Relaxed point defects in SrIrO3 (C2/c)

Each is one defect in a periodic cell, named by the atoms that it adds and removes. Nearby atoms may have rearranged, and its site needn't be the most stable one. Unless it was free, the lattice is the bulk crystal's, which may come from another functional.

One O vacancy (Ir18O53Sr18, net moment 17.1 μB), relaxed in r2SCAN:
89
Lattice="0 9.5686 0 -8.4172 -4.7843 0.0315 -0.7903 0 14.197" pbc="T T T"
Ir -5.582 -0.023 0.046
Ir -2.781 4.752 0.016
Ir -8.393 4.76 0.056
O -1.157 3.75 0.618
O -3.922 -0.969 0.658
O -6.736 3.823 0.676
O -5.22 1.415 1.381
Sr -2.758 1.58 1.416
O -3.848 3.865 1.442
O -2.429 6.148 1.381
Sr -5.582 6.33 1.407
O -1.037 8.576 1.4
O -8.065 -3.425 1.478
O -6.644 -0.958 1.49
Sr -8.385 1.536 1.466
Ir -5.599 3.215 2.228
Ir -2.795 7.953 2.201
Ir -8.381 -1.601 2.282
O -4.296 -2.288 3.363
O -7.075 2.507 3.378
O -1.473 2.537 3.352
O -8.529 -0.052 3.569
O -2.974 -0.062 3.552
Sr -5.697 0.119 3.56
O -5.854 4.754 3.613
Sr -3.002 4.82 3.608
Sr -0.208 9.484 3.571
O -4.485 2.553 3.801
O -1.692 7.267 3.77
Ir -8.575 -1.674 4.774
Ir -3.176 -1.585 4.923
Ir -6.001 3.191 4.961
O -4.934 -0.943 5.698
O -6.328 1.377 5.744
O -0.569 1.387 5.681
Sr -3.088 1.622 5.707
Sr -0.389 6.228 5.662
O -7.796 3.716 5.768
O -2.122 3.916 5.79
O -3.552 6.208 5.78
Sr -5.987 6.329 5.76
O -7.569 -1.016 6.36
O -2.129 -0.774 6.442
O -4.863 3.838 6.497
Ir -5.965 -0.018 7.1
Ir -8.8 4.764 7.12
Ir -3.207 4.784 7.132
O -4.366 1.015 7.743
O -1.617 5.833 7.749
O -7.101 5.624 7.792
Sr -8.762 -1.56 8.501
O -5.627 -1.418 8.477
O -7.104 0.869 8.488
O -1.422 0.99 8.466
O -8.538 3.394 8.521
O -2.813 3.402 8.491
O -4.308 5.686 8.525
Sr -3.163 7.967 8.524
Sr -6.044 3.181 8.552
Ir -8.823 1.558 9.319
Ir -3.186 1.574 9.281
Ir -6.008 6.356 9.331
O -7.49 -2.52 10.488
O -4.668 2.242 10.452
O -1.862 7.025 10.463
O -3.383 0.035 10.646
Sr -6.19 -0.068 10.664
O -9.004 0.031 10.685
Sr -3.398 4.71 10.667
Sr -9.007 4.753 10.682
O -6.204 4.821 10.687
O -7.698 2.219 10.877
O -2.1 2.233 10.861
O -4.909 7.046 10.888
Ir -3.578 1.548 12.024
Ir -0.757 6.337 12.025
Ir -6.382 -3.219 12.051
Sr -0.772 3.201 12.737
Sr -3.548 -1.588 12.78
O -5.349 0.892 12.807
Sr -6.399 3.173 12.79
O -2.517 5.682 12.805
O -1.073 8.159 12.83
O -8.138 -3.853 12.856
O -6.73 -1.433 12.897
O -3.934 3.343 12.86
O -8.052 0.887 13.611
O -2.456 0.853 13.564
O -5.23 5.682 13.567
